Relaxed structures: amorphous SiO2/HfO2 with an oxide layer of 50% Ba and 50% Ho

Each slab has the added oxide between SiO2 below and HfO2 above. Learned potentials melted, quenched and relaxed it. DFT then relaxed only its middle, for up to 12 steps.

A slab (Ba4Hf24Ho4O106Si24), relaxed in r2SCAN:
162
Lattice="10.5 0 0 0 10.5 0 0 0 30" pbc="T T F"
O 7.487 4.775 5.477
O 4.785 4.361 5.586
O 6.222 2.207 5.749
O 2.153 3.563 5.946
O 9.976 4.324 5.91
O 9.567 6.902 5.942
Si 6.265 3.812 6.035
O 0.274 1.742 6.236
Si 8.825 5.439 6.24
O 1.538 8.068 6.162
O 9.984 9.557 6.331
O 6.051 10.086 6.309
O 8.296 1.01 6.403
Si 0.625 3.317 6.48
Si 3.409 4.463 6.469
O 2.889 5.972 6.491
O 4.306 8.141 6.566
Si 6.728 1.001 6.733
Si 10.488 8.053 6.68
Si 9.77 0.587 6.823
Si 2.859 7.511 6.931
Si 5.507 8.925 7.312
O 6.395 3.799 7.656
O 8.242 5.737 7.726
O 6.797 7.999 7.75
O 0.604 3.731 8.034
O 3.838 4.085 8.003
O 0.049 7.833 8.332
O 9.853 0.628 8.43
O 6.477 1.127 8.361
Si 7.15 6.618 8.543
O 2.609 7.785 8.514
O 4.895 9.647 8.631
Si 5.287 4.387 8.665
O 5.663 5.964 8.731
Si 1.282 8.217 9.334
Si 5.769 0.196 9.462
Si 0.47 3.425 9.602
O 1.071 9.754 9.848
Si 0.047 0.528 9.868
O 7.74 6.981 9.981
O 0.91 1.914 10.052
O 5.464 3.662 10.138
O 9.426 3.612 10.168
O 1.4 4.587 10.245
O 6.971 10.023 10.307
O 4.864 1.117 10.457
O 1.44 7.299 10.645
O 9.355 0.451 10.963
Si 5.592 2.404 11.157
Si 1.078 5.862 11.2
O 9.92 5.878 11.35
Si 7.801 0.347 11.475
O 7.103 1.854 11.534
Si 9.256 4.379 11.584
Ho 8.445 7.827 11.832
O 7.806 4.565 12.258
O 4.814 2.714 12.574
O 1.767 5.467 12.609
O 10.262 3.682 12.67
O 10.211 8.585 12.652
O 7.642 9.867 12.724
O 7.396 6.888 13.511
Si 0.66 4.769 13.61
Si 7.353 5.293 13.669
O 5.761 4.829 13.911
Ba 2.16 1.286 14.021
Si 0.092 9.309 14.046
O 10.256 0.417 14.065
Si 5.102 3.333 14.056
O 10.183 5.904 14.076
O 1.705 9.272 14.37
O 1.24 3.804 14.722
O 6.226 2.423 14.863
O 8.002 4.724 15.034
O 3.876 3.424 15.064
Ba 7.234 9.069 15.227
Ba 9.388 2.366 15.323
O 9.732 8.562 15.271
O 4.956 0.261 15.937
Ho 9.633 6.522 15.982
Ba 3.151 8.516 16.139
Si 5.958 1.483 16.224
Ho 6.133 4.982 16.424
O 7.492 1.009 16.62
O 1.163 1.941 16.616
Ho 2.34 3.986 16.596
O 1.045 5.899 16.819
O 4.414 6.157 16.781
O 7.577 6.599 16.807
O 5.468 2.477 17.438
O 9.565 2.409 18.341
O 2.752 2.5 18.445
O 9.685 7.624 18.424
O 2.683 10.406 18.413
O 9.717 10.392 18.446
Hf 0.898 1.324 18.491
O 9.529 5.146 18.531
O 2.62 7.647 18.51
O 2.674 5.075 18.632
O 6.175 5.096 18.571
O 6.058 7.702 18.608
O 6.111 0.102 18.687
Hf 8.047 1.041 18.692
Hf 4.308 1.167 18.786
Hf 0.892 6.407 18.817
Hf 4.356 6.502 18.846
Hf 7.883 6.571 18.843
O 7.677 2.667 19.908
Hf 9.573 3.787 19.961
Hf 9.721 9.077 20.034
O 0.859 2.696 20.065
Hf 2.642 3.756 20.104
Hf 2.582 9.102 20.062
Hf 6.099 9.099 20.084
O 4.531 2.657 20.165
Hf 6.128 3.9 20.169
O 0.89 7.917 20.302
O 4.33 7.995 20.336
O 7.917 8.021 20.269
O 4.3 0.013 20.51
O 7.987 0.004 20.479
O 0.858 5.165 20.488
O 4.403 5.221 20.531
O 7.866 5.205 20.538
O 0.916 10.47 20.464
O 2.636 4.076 22.183
O 6.138 4.073 22.181
O 9.633 4.075 22.18
O 2.64 9.326 22.187
O 6.133 9.324 22.181
O 9.635 9.324 22.184
O 2.635 1.354 22.379
O 6.134 1.352 22.38
O 9.635 1.351 22.377
O 2.636 6.604 22.378
O 6.136 6.601 22.375
O 9.636 6.603 22.378
Hf 0.885 0.241 22.668
Hf 4.384 0.239 22.669
Hf 7.883 0.24 22.666
Hf 0.885 5.491 22.665
Hf 4.386 5.489 22.664
Hf 7.885 5.489 22.664
Hf 2.635 2.827 23.768
Hf 6.135 2.827 23.768
Hf 9.634 2.827 23.765
Hf 2.637 8.075 23.77
Hf 6.136 8.076 23.766
Hf 9.636 8.076 23.769
O 0.882 4.123 24.139
O 4.386 4.122 24.139
O 7.885 4.124 24.142
O 0.884 9.372 24.143
O 4.389 9.371 24.145
O 7.883 9.373 24.14
O 0.884 1.682 24.192
O 4.383 1.68 24.194
O 7.885 1.681 24.19
O 0.886 6.93 24.192
O 4.387 6.928 24.19
O 7.886 6.93 24.19

A slab (Ba4Hf24Ho4O106Si24), relaxed in r2SCAN:
162
Lattice="10.5 0 0 0 10.5 0 0 0 30" pbc="T T F"
O 8.751 1.072 5.445
O 0.899 1.515 5.562
O 9.747 3.645 5.653
O 7.981 8.925 5.723
O 6.188 0.344 5.923
O 9.071 6.394 5.929
O 3.649 1.097 5.977
Si 9.928 2.061 6.033
Si 7.746 10.481 6.162
O 7.373 4.471 6.302
Si 8.949 4.845 6.434
Si 2.13 1.106 6.56
Si 8.864 7.868 6.604
O 10.311 8.581 6.683
Si 5.07 1.144 6.775
O 5.533 2.681 6.942
O 1.906 10.106 7.137
Si 6.373 3.944 7.452
O 9.815 1.931 7.662
O 2.064 2.247 7.694
O 8.029 0.079 7.768
O 5.334 5.141 7.793
Si 0.784 9.171 7.82
O 9.45 4.824 7.991
O 8.181 7.773 8.089
O 4.922 0.519 8.275
O 1.421 7.861 8.506
Si 9.256 0.728 8.601
O 7.304 3.575 8.746
O 10.433 10.126 8.832
O 3.167 4.187 8.942
Si 4.35 5.271 9.061
O 3.718 6.763 9.141
Si 2.384 2.801 9.157
Si 8.44 4.621 9.26
Si 7.582 7.572 9.575
Si 2.532 7.679 9.698
O 6.074 8.167 9.692
Si 4.751 1.138 9.792
O 7.739 5.973 9.796
O 3.201 1.626 9.951
O 1.023 2.966 9.971
O 8.783 1.14 10.072
O 3.443 8.95 10.139
O 5.575 2.449 10.193
O 5.225 5.069 10.374
O 9.236 4.05 10.518
Si 4.984 8.85 10.719
O 8.454 8.248 10.761
O 5.256 10.492 10.847
O 1.762 7.15 11.015
Si 0.011 3.316 11.137
Si 5.601 3.728 11.214
Si 8.99 0.904 11.682
O 6.904 3.894 12.042
O 9.824 10.021 12.039
O 10.084 2.072 12.077
O 0.601 4.411 12.142
O 4.27 3.641 12.168
O 5.183 8.346 12.216
Si 9.073 8.582 12.233
O 7.641 0.914 12.487
Si 1.349 7.405 12.571
O 10.195 7.424 12.603
Ba 8.382 5.155 13.312
O 1.975 8.63 13.345
Ho 6.241 10.01 13.302
O 1.931 6.077 13.41
O 7.962 8.6 13.396
Si 1.319 4.566 13.579
O 2.438 3.387 13.792
Si 4.096 3.542 13.753
Ba 2.417 0.514 14.074
O 4.952 2.188 14.178
O 0.226 4.549 14.729
Ba 3.922 7.326 14.744
O 4.555 9.748 14.678
O 4.479 4.703 14.783
O 7.48 3.3 14.964
Si 6.283 2.258 15.24
O 6.707 0.676 15.413
Ba 9.023 10.337 16.443
O 2.81 0.541 16.593
O 2.651 3.157 16.592
O 5.649 2.752 16.656
Ho 4.816 10.35 16.739
Ho 0.763 4.335 16.847
Hf 4.304 4.402 16.941
O 9.699 2.654 17.047
Ho 7.864 4.109 17.043
O 6.064 5.621 17.056
O 2.826 5.85 17.133
O 4.521 8.265 17.483
O 9.544 5.497 17.601
O 8.045 8.141 17.731
Hf 2.627 1.834 18.157
Hf 6.225 7.29 18.344
O 0.904 7.596 18.458
O 8.322 0.573 18.661
O 0.872 0.665 18.724
O 4.299 0.76 18.705
O 4.018 3.5 18.713
Hf 2.881 7.237 18.738
O 1.082 3.302 18.811
Hf 9.485 7.138 18.915
O 7.943 3.259 18.955
Hf 9.695 2.119 19.08
O 4.697 6.32 19.385
O 7.568 6.261 19.498
O 6.151 8.945 19.771
O 2.839 8.901 19.938
O 9.586 8.844 20.145
Hf 0.98 9.987 20.339
Hf 7.877 10.091 20.302
Hf 4.251 4.557 20.398
O 2.44 6.005 20.413
Hf 4.476 10.235 20.366
Hf 1.047 4.427 20.549
Hf 8.039 4.564 20.462
O 9.772 3.4 20.701
O 9.832 5.993 20.7
O 6.136 4.253 20.823
O 2.629 0.715 20.884
O 6.216 0.754 20.922
O 9.731 0.793 20.852
O 2.667 3.5 21.063
O 0.936 4.949 22.521
O 4.428 4.942 22.519
O 7.929 4.943 22.517
O 0.928 10.199 22.516
O 4.43 10.194 22.514
O 7.934 10.192 22.515
O 0.931 2.227 22.707
O 4.431 2.22 22.711
O 7.933 2.219 22.71
O 0.933 7.475 22.71
O 4.431 7.469 22.713
O 7.933 7.469 22.711
Hf 2.679 1.108 22.997
Hf 6.181 1.106 22.998
Hf 9.683 1.107 23
Hf 2.681 6.356 23.005
Hf 6.181 6.356 23.002
Hf 9.683 6.358 23.001
Hf 0.932 3.693 24.102
Hf 4.43 3.691 24.102
Hf 7.932 3.691 24.1
Hf 0.932 8.945 24.1
Hf 4.432 8.942 24.099
Hf 7.933 8.942 24.1
O 2.679 2.543 24.526
O 6.182 2.543 24.524
O 9.683 2.543 24.528
O 2.681 4.986 24.481
O 6.18 4.984 24.474
O 9.679 4.985 24.472
O 2.681 7.796 24.529
O 6.182 7.794 24.525
O 9.683 7.794 24.527
O 2.68 10.237 24.469
O 6.181 10.235 24.471
O 9.68 10.235 24.475

A slab (Ba4Hf24Ho4O106Si24), relaxed in r2SCAN:
162
Lattice="10.5 0 0 0 10.5 0 0 0 30" pbc="T T F"
O 8.5 3.417 5.139
O 6.526 1.433 5.657
Si 7.221 2.867 6.058
O 3.839 0.305 6.227
O 5.876 3.805 6.271
Si 9.366 3.855 6.528
Si 5.399 0.698 6.623
O 0.466 3.497 6.748
O 9.153 5.465 6.681
O 6.089 9.77 6.891
O 1.533 9.385 7.078
Si 2.679 0.043 7.375
O 8.234 2.994 7.41
O 3.312 3.668 7.371
O 7.688 7.738 7.469
O 1.906 1.447 7.606
Si 4.943 3.433 7.582
Si 1.785 3.06 7.673
O 5.182 1.82 7.814
Si 8.811 6.591 7.801
O 10.291 7.312 7.994
Si 6.584 8.789 8.058
Si 1.046 8.331 8.257
O 2.461 7.602 8.7
O 5.242 8.067 8.681
O 3.459 9.999 8.721
O 5.672 4.279 8.762
O 8.081 5.749 8.999
O 7.314 9.8 9.107
O 1.367 3.552 9.17
Si 3.756 8.474 9.252
O 0.505 9.265 9.471
Si 6.81 5.004 9.698
O 7.553 1.538 10.155
Si 2.216 3.91 10.513
Si 7.806 10.476 10.456
O 3.213 5.223 10.627
O 5.852 6 10.562
O 3.16 2.632 10.802
O 7.48 4.028 10.779
O 3.659 8.732 10.867
O 9.345 10.327 10.896
Si 10.362 9.069 10.965
Si 8.049 2.617 11.245
O 9.654 2.613 11.289
Si 4.645 5.427 11.495
O 9.439 7.834 11.505
O 1.172 4.153 11.74
O 6.844 10.021 11.719
O 1.207 8.838 11.888
O 5.062 1.292 12.017
Si 4.141 2.589 12.1
O 5.014 3.942 12.061
Si 2.744 9.393 12.098
O 2.446 0.477 12.282
Si 10.473 3.289 12.502
Si 6.425 0.773 12.71
O 7.47 2.024 12.673
O 4.443 6.414 12.708
Si 8.969 7.979 13.144
Ba 1.798 6.401 13.21
O 9.534 4.242 13.329
O 0.697 2.161 13.422
O 7.598 7.095 13.414
O 3.414 8.813 13.419
O 3.277 2.579 13.491
Ho 5.622 8.101 13.461
Si 2.116 1.384 13.616
O 8.986 9.477 13.624
O 10.028 7.111 14.046
O 6.135 0.155 14.157
Ho 8.759 5.561 14.811
O 2.197 0.692 15.032
O 5.337 7.822 15.458
O 1.839 6.933 15.697
O 0.119 4.8 15.775
Hf 6.997 0.607 15.984
Ba 10.111 9.375 16.041
Ba 3.299 9.014 16.134
O 8.825 1.342 16.225
O 6.258 2.638 16.205
O 7.691 9.347 16.36
Si 1.211 5.74 16.538
Ba 3.622 2.505 16.687
O 8.652 6.756 16.757
Ho 10.233 2.747 16.863
O 8.299 4.179 16.953
Ho 6.696 7.646 17.094
Si 6.72 3.808 17.193
O 2.209 4.635 17.173
O 5.706 5.078 17.172
O 5.46 0.251 17.267
O 1.101 1.302 17.704
O 0.564 6.336 17.963
Hf 9.095 5.681 18.378
O 6.648 3.436 18.805
O 10.414 3.985 18.839
O 0.359 9.258 18.816
O 3.46 9.203 18.911
O 3.564 1.206 19.044
O 7.122 6.224 18.994
O 3.654 6.422 18.974
O 6.612 8.861 18.962
O 3.642 3.881 19.107
Hf 1.773 0.147 19.212
Hf 1.982 5.234 19.223
Hf 5.174 10.364 19.252
Hf 5.298 5.248 19.352
O 9.197 6.84 20.031
O 8.85 1.664 20.105
O 5.55 1.444 20.505
O 1.659 6.853 20.458
Hf 7.221 7.78 20.508
Hf 3.538 7.878 20.523
Hf 0.063 8.252 20.501
O 1.551 1.606 20.573
Hf 3.596 2.566 20.566
Hf 7.195 2.643 20.599
Hf 10.383 2.845 20.561
O 5.361 6.767 20.749
O 1.788 4.089 20.94
O 5.321 3.992 21.019
O 5.108 9.299 21.026
O 1.842 9.376 21.02
O 8.715 4.053 21.051
O 8.743 9.134 21.051
O 0.022 2.873 22.662
O 3.519 2.866 22.664
O 7.016 2.869 22.667
O 0.02 8.123 22.663
O 3.521 8.117 22.655
O 7.021 8.121 22.659
O 0.022 0.149 22.849
O 3.522 0.144 22.858
O 7.023 0.149 22.852
O 0.019 5.4 22.86
O 3.52 5.391 22.851
O 7.022 5.396 22.854
Hf 1.767 4.281 23.146
Hf 5.27 4.277 23.145
Hf 8.771 4.283 23.148
Hf 1.771 9.531 23.141
Hf 5.272 9.531 23.142
Hf 8.772 9.532 23.142
Hf 0.022 1.616 24.244
Hf 3.521 1.615 24.248
Hf 7.022 1.614 24.247
Hf 0.021 6.87 24.248
Hf 3.522 6.865 24.239
Hf 7.022 6.867 24.242
O 1.767 2.908 24.62
O 5.267 2.91 24.624
O 8.773 2.908 24.618
O 1.773 8.16 24.614
O 5.27 8.159 24.613
O 8.77 8.162 24.616
O 1.77 0.466 24.67
O 5.274 0.468 24.669
O 8.772 0.467 24.67
O 1.773 5.719 24.672
O 5.271 5.718 24.665
O 8.769 5.72 24.676

A slab (Ba4Hf24Ho4O106Si24), relaxed in r2SCAN:
162
Lattice="10.5 0 0 0 10.5 0 0 0 29" pbc="T T F"
O 8.848 3.365 5.036
O 1.021 2.878 5.056
O 9.662 0.844 5.186
O 3.728 3.622 5.221
O 1.872 5.429 5.243
O 8.934 8.699 5.183
O 8.555 5.945 5.265
O 5.6 1.878 5.524
O 6.349 4.383 5.518
Si 10.038 2.383 5.576
Si 2.183 3.877 5.651
Si 7.954 4.515 5.782
O 3.03 7.819 5.87
Si 8.817 10.15 5.918
Si 5.149 3.364 5.969
Si 9.135 7.288 5.985
O 4.617 9.996 6.038
O 7.244 10.468 6.035
Si 1.817 6.752 6.198
O 0.26 7.228 6.162
Si 5.798 0.552 6.414
Si 4.233 8.568 6.705
O 5.679 7.827 6.9
O 10.024 2.492 7.204
O 2.139 3.711 7.272
O 8.223 7.359 7.344
O 8.171 4.303 7.397
O 9.385 9.998 7.419
O 4.959 3.397 7.597
O 2.187 6.271 7.709
O 5.723 0.973 7.996
Si 9.48 3.697 8.145
Si 6.803 7.678 8.069
O 0.044 4.913 8.248
O 3.749 8.803 8.219
O 1.15 9.013 8.216
Si 1.66 4.864 8.304
Si 10.202 9.527 8.7
Si 5.306 2.341 8.784
O 6.256 6.506 9.064
O 7.09 8.923 9.145
Si 2.458 8.892 9.209
O 9.215 3.006 9.553
O 9.548 8.305 9.613
O 6.444 3.015 9.723
O 10.282 0.254 9.77
O 4.119 2.018 9.831
O 2.146 4.649 9.812
O 2.605 10.405 9.832
O 2.178 7.804 10.298
Si 8.142 8.608 10.371
Si 2.964 1.223 10.622
Si 6.105 6.646 10.675
O 1.738 2.279 10.788
Si 9.361 3.174 11.138
Si 6.466 3.644 11.231
Si 1.721 3.858 11.177
O 7.532 7.338 11.174
O 4.895 7.605 11.17
O 5.872 5.176 11.289
Si 9.964 0.226 11.353
O 0.105 4.15 11.46
O 8.576 9.781 11.457
O 8.025 3.854 11.688
O 9.491 1.7 11.838
Ba 0.912 6.88 12.132
O 3.213 0.783 12.192
O 0.717 10.162 12.224
O 5.731 2.755 12.302
O 2.462 4.468 12.42
Si 4.407 8.111 12.641
O 2.893 8.749 12.757
Si 2.211 10.242 12.971
O 5.516 9.08 13.296
Ba 6.874 0.729 13.383
O 4.411 6.902 13.717
Ba 4.523 4.336 13.906
O 7.779 7.282 14.483
O 2.117 10.491 14.544
O 9.107 10.284 14.602
O 0.514 7.821 14.664
Hf 5.938 7.785 14.974
Hf 9.216 8.442 15.201
O 6.866 2.005 15.643
Ho 2.239 8.586 15.804
O 6.842 9.39 15.933
O 4.157 2.969 15.972
O 5.476 6.177 16.191
O 4.412 8.721 16.156
O 9.867 2.548 16.448
Ho 8.633 0.812 16.462
Ba 1.9 1.857 16.455
Hf 5.65 2.481 17.065
O 9.345 8.905 17.131
O 2.578 6.908 17.437
Hf 5.633 9.572 17.525
O 1.85 9.587 17.653
O 4.347 0.83 17.801
O 9.4 5.932 17.801
Hf 4.447 6.257 17.816
O 6.893 0.769 17.871
O 6.915 3.913 18.016
Ho 9.397 3.77 18.069
O 4.035 4.351 18.438
O 7.014 8.217 18.391
O 0.988 3.816 18.598
Hf 9.04 7.555 18.67
O 9.356 1.195 18.78
O 4.471 8.16 18.798
Hf 2.271 8.18 19.046
O 0.292 8.288 19.468
Hf 2.453 4.379 19.637
Hf 7.495 1.007 19.721
O 5.525 6.031 19.65
Hf 4.141 0.894 19.804
O 5.648 2.309 19.758
Hf 6.363 4.182 19.867
O 5.765 10.084 19.931
Ho 0.059 10.424 19.948
Hf 6.163 7.87 20.14
O 2.654 6.323 20.201
O 2.717 9.922 20.25
O 2.958 2.541 20.316
O 8.061 2.968 20.282
O 7.935 6.587 20.271
O 8.438 9.78 20.321
O 4.429 1.022 21.933
O 9.677 1.02 21.913
O 4.427 4.521 21.932
O 9.677 4.514 21.917
O 4.43 8.016 21.931
O 9.677 8.02 21.915
O 1.901 1.018 22.12
O 7.148 1.016 22.117
O 1.903 4.515 22.123
O 7.148 4.517 22.11
O 1.904 8.02 22.122
O 7.149 8.015 22.107
Hf 3.019 2.766 22.418
Hf 8.266 2.767 22.395
Hf 3.02 6.268 22.416
Hf 8.268 6.266 22.395
Hf 3.018 9.769 22.415
Hf 8.266 9.766 22.394
Hf 0.425 1.016 23.503
Hf 5.684 1.015 23.514
Hf 0.429 4.514 23.505
Hf 5.685 4.516 23.512
Hf 0.428 8.017 23.503
Hf 5.686 8.014 23.51
O 1.576 2.764 23.939
O 4.39 2.77 23.892
O 6.833 2.767 23.928
O 9.634 2.766 23.87
O 1.575 6.266 23.932
O 4.389 6.268 23.891
O 6.833 6.266 23.926
O 9.636 6.267 23.869
O 1.574 9.767 23.936
O 4.389 9.769 23.887
O 6.832 9.761 23.928
O 9.633 9.772 23.869

A slab (Ba4Hf24Ho4O106Si24), relaxed in r2SCAN:
162
Lattice="10.5 0 0 0 10.5 0 0 0 29" pbc="T T F"
O 0.058 4.29 5.097
O 0.013 8.662 5.089
O 9.067 2.102 5.205
O 8.322 10.027 5.167
O 1.52 6.485 5.339
O 8.272 7.332 5.362
O 2.578 8.879 5.428
O 6.614 1.457 5.486
O 2.605 4.09 5.462
O 8.034 4.657 5.559
Si 9.034 8.709 5.738
Si 8.101 0.973 5.841
Si 9.26 3.594 5.765
Si 1.323 4.971 5.836
Si 1.286 8.006 5.817
O 4.25 2.17 5.946
O 4.821 10.1 5.852
O 4.728 7.453 5.983
Si 5.319 1.043 6.342
O 4.949 4.838 6.284
Si 3.943 8.838 6.278
Si 3.852 3.66 6.374
Si 8.076 6.075 6.366
Si 5.199 6.271 6.988
O 6.773 6.34 7.25
O 9.481 3.463 7.383
O 9.29 6.03 7.447
O 1.049 8.034 7.429
O 9.126 8.83 7.362
O 8.233 0.871 7.464
O 1.112 4.947 7.464
O 5.707 0.946 7.932
O 3.523 3.583 7.934
O 3.565 8.89 7.857
Si 10.117 4.784 8.086
O 4.507 6.543 8.436
Si 10.39 8.672 8.365
Si 7.152 0.854 8.683
O 1.491 1.993 8.711
O 0.258 10.203 8.77
Si 4.133 8.043 9.104
Si 2.766 2.853 9.177
O 7.509 9.994 9.473
Si 0.555 1.018 9.62
O 7.175 2.031 9.748
O 10.306 4.859 9.661
O 5.573 8.45 9.71
O 10.176 7.902 9.752
O 3.673 1.857 10.14
O 9.756 1.863 10.068
O 2.278 3.981 10.199
O 3.149 8.23 10.348
Si 6.855 8.951 10.515
Si 8.39 2.362 10.788
Si 1.043 4.907 10.768
O 7.849 7.692 10.82
O 1.442 0.644 10.931
O 8.102 3.864 11.12
O 1.766 6.276 11.089
Ba 4.923 5.308 11.175
Si 9.442 8.049 11.186
Si 2.935 1.069 11.397
O 9.396 9.589 11.746
Si 3.479 8.602 11.944
O 3.723 10.251 11.897
O 6.797 9.728 11.967
O 8.289 1.473 12.176
O 0.368 4.438 12.164
O 9.913 7.047 12.321
O 4.818 7.796 12.326
Si 8.205 10.39 12.541
Ho 8.727 5.197 12.598
O 2.787 2.077 12.65
O 3.205 4.78 12.973
O 6.657 5.581 12.981
O 2.372 8.286 13.071
Ho 1.483 6.272 13.242
Si 2.8 3.377 13.618
Ho 6.282 7.444 13.939
O 8.28 10.282 14.127
O 1.46 3.579 14.542
O 8.919 4.404 14.614
O 3.825 3.035 14.838
O 8.469 7.286 14.836
Ba 9.793 1.975 15.129
Ba 6.181 3.946 15.328
O 5.375 6.356 15.44
O 0.799 6.385 15.533
Ba 2.492 9.678 15.526
O 0.04 10.046 15.543
O 6.623 8.907 15.786
Hf 8.901 9.076 15.797
Hf 9.364 5.819 15.901
Hf 2.489 3.492 16.337
O 1.597 1.817 16.833
O 4.349 0.584 16.909
O 6.942 1.752 16.89
O 7.748 5.34 17.14
Hf 6.164 10.311 17.125
Ho 6.244 7.037 17.248
O 9.851 7.818 17.151
O 2.499 5.215 17.348
O 4.115 3.286 17.486
O 10.241 5.092 17.681
Hf 1.111 6.659 17.736
O 2.427 8.22 17.699
O 8.248 9.913 17.664
O 9.576 2.134 17.95
O 5.231 8.815 18.153
O 4.761 6.289 18.61
Hf 0.812 1.464 18.661
Hf 4.246 1.586 18.664
Hf 7.792 1.967 18.693
O 7.81 7.283 18.802
Hf 8.747 5.511 19.042
O 6.031 0.64 19.145
Hf 3.635 4.718 19.082
Hf 3.728 8.005 19.14
Hf 9.261 8.703 19.06
O 0.273 10.1 19.297
O 2.638 0.754 19.445
O 1.899 3.341 19.363
O 10.408 7.051 19.505
O 7.56 3.756 19.594
O 4.908 3.225 19.7
O 2.389 6.358 19.762
O 8.155 1.071 20.518
O 0.187 1.67 20.724
O 3.068 9.064 20.749
O 10.309 4.824 20.815
O 8.127 5.967 20.923
O 4.711 5.181 21.04
O 8.3 8.797 20.979
O 5.615 8.555 21.121
Hf 1.504 0.004 21.321
Hf 1.218 3.35 21.285
Hf 6.202 3.662 21.306
Hf 6.644 10.401 21.388
O 5.507 1.74 21.461
Hf 1.11 6.611 21.542
O 0.652 8.58 21.657
O 2.531 1.9 21.812
Hf 6.782 7.084 22.068
Hf 9.202 1.586 22.231
O 2.146 4.806 22.291
O 7.835 3.081 22.353
Hf 8.991 4.893 22.448
Hf 3.99 8.72 22.524
O 2.693 7.134 22.75
Hf 9.375 8.864 22.69
O 0.023 0.136 22.841
O 6.712 5.157 22.755
O 8.024 0.042 22.896
Hf 4.117 1.491 22.894
O 10.298 3.274 22.874
Hf 4 5.394 22.855
O 10.074 6.553 22.934
O 5.308 10.301 23.014
O 2.795 10.283 23.054
O 5.079 7.107 23.287
O 4.448 3.441 23.369
O 7.841 7.842 23.461

A slab (Ba4Hf24Ho4O106Si24), relaxed in r2SCAN:
162
Lattice="10.5 0 0 0 10.5 0 0 0 29" pbc="T T F"
O 4.976 3.59 5.07
O 7.311 4.863 5.121
O 5.118 6.359 5.13
O 6.064 8.851 5.182
O 5.819 0.955 5.271
O 8.28 0.032 5.402
O 0.345 1.408 5.448
O 8.697 2.614 5.376
O 3.318 1.573 5.548
Si 5.746 4.946 5.586
Si 4.845 2.131 5.822
O 3.46 8.271 5.785
Si 6.719 10.214 5.807
Si 8.514 4.124 5.934
O 9.864 5.05 5.879
Si 5.002 7.804 5.86
Si 9.296 1.217 5.952
Si 1.825 1.175 6.126
O 1.703 10.051 6.131
O 1.164 7.209 6.337
Si 2.095 8.552 6.612
Si 0.31 5.913 6.911
O 5.679 4.941 7.219
O 5.481 2.404 7.332
O 1.847 2.175 7.414
O 7.958 3.794 7.43
O 6.62 9.999 7.444
O 5.318 7.782 7.46
O 9.252 0.925 7.581
O 1.253 4.799 7.643
Si 6.4 3.652 7.903
O 9.771 6.56 7.936
O 2.117 8.838 8.21
Si 1.799 3.466 8.392
Si 5.643 9.071 8.393
O 8.858 8.914 8.61
O 4.357 10.012 8.711
Si 8.991 0.035 8.924
Si 9.503 7.534 9.207
O 3.113 3.831 9.25
Si 2.885 9.73 9.336
O 0.725 2.904 9.543
O 6.514 3.56 9.47
O 2.293 0.695 9.665
O 6.377 8.682 9.741
O 7.711 0.421 9.864
O 10.258 0.386 9.913
O 0.421 7.826 9.911
O 2.65 6.258 10.003
Si 0.969 1.431 10.26
O 8.595 6.812 10.365
Si 3.231 4.835 10.559
Si 1.784 7.427 10.708
O 2.675 8.823 10.685
Si 6.964 9.781 10.795
O 4.815 4.947 10.902
Si 5.957 3.759 10.959
O 5.098 2.457 11.414
O 5.676 10.361 11.555
O 8.187 9.068 11.661
O 1.07 1.649 11.846
Ba 9.66 4.386 11.781
Si 7.915 7.4 11.811
O 2.441 4.411 11.898
O 7.127 4.148 11.958
O 6.37 7.28 12
O 1.303 7.029 12.164
Si 5.396 1.209 12.436
Ba 0.422 9.702 12.826
O 8.744 6.695 13.026
O 6.848 1.448 13.109
O 4.095 1.137 13.378
Ho 2.439 2.669 13.373
Ba 5.681 5.616 13.558
O 0.581 4.008 14.034
Ho 1.782 5.892 13.993
O 2.021 8.188 14.497
O 3.421 4.716 14.777
Hf 7.344 2.16 14.854
O 9.272 1.207 14.983
O 1.536 1.699 15.038
O 5.685 3.187 15.136
O 9.977 8.846 15.082
O 8.534 3.938 15.287
Ho 8.705 6.632 15.295
Hf 0.006 2.842 15.648
O 0.39 6.549 15.596
Si 0.879 8.119 15.621
O 6.881 0.639 15.994
O 7.506 8.318 15.974
Ba 3.846 0.446 16.069
Hf 8.55 10.029 16.09
O 6.427 5.58 16.162
Hf 4.604 4.307 16.443
O 1.357 8.781 16.985
O 0.915 3.747 17.196
Hf 7.713 4.24 17.312
O 8.997 2.568 17.418
O 3.685 2.781 17.376
O 8.549 6.125 17.431
Ho 6.225 7.435 17.641
O 4.348 6.053 17.652
O 5.053 9.243 17.651
O 9.48 9.823 17.81
O 6.006 3.433 17.905
Si 1.111 4.438 18.644
O 2.627 0.132 18.68
O 0.563 5.967 18.658
Hf 1.111 9.39 18.827
Hf 4.45 2.844 19.234
O 2.645 4.425 19.218
O 7.781 7.886 19.233
O 8.289 4.388 19.287
Hf 9.194 6.328 19.328
Hf 9.141 2.374 19.431
O 2.6 8.084 19.434
Hf 4.193 9.595 19.376
Hf 3.65 6.259 19.501
O 7.77 0.945 19.611
Hf 8.61 9.691 19.634
O 10.416 0.641 19.848
O 0.22 3.755 19.833
O 5.007 0.952 19.863
O 5.14 7.712 19.878
O 10.294 8.132 19.913
O 5.072 4.557 20.008
O 3.99 2.61 21.568
O 9.241 2.606 21.567
O 3.992 6.103 21.562
O 9.24 6.108 21.562
O 3.99 9.619 21.56
O 9.238 9.618 21.559
O 1.265 2.608 21.766
O 6.516 2.605 21.756
O 1.263 6.105 21.76
O 6.514 6.101 21.763
O 1.263 9.61 21.756
O 6.512 9.604 21.76
Hf 5.397 0.855 22.048
Hf 0.15 7.858 22.047
Hf 5.403 7.853 22.05
Hf 0.147 0.858 22.051
Hf 0.149 4.355 22.054
Hf 5.397 4.351 22.053
Hf 7.98 2.602 23.149
Hf 2.735 6.105 23.145
Hf 7.985 6.102 23.148
Hf 2.734 9.61 23.144
Hf 7.985 9.607 23.145
Hf 2.734 2.606 23.154
O 4.023 0.858 23.522
O 9.272 0.854 23.523
O 4.025 4.357 23.526
O 9.273 4.357 23.522
O 4.027 7.859 23.515
O 9.277 7.859 23.516
O 1.581 0.855 23.578
O 6.83 0.855 23.574
O 1.585 4.359 23.58
O 6.833 4.351 23.578
O 1.588 7.858 23.568
O 6.838 7.853 23.574
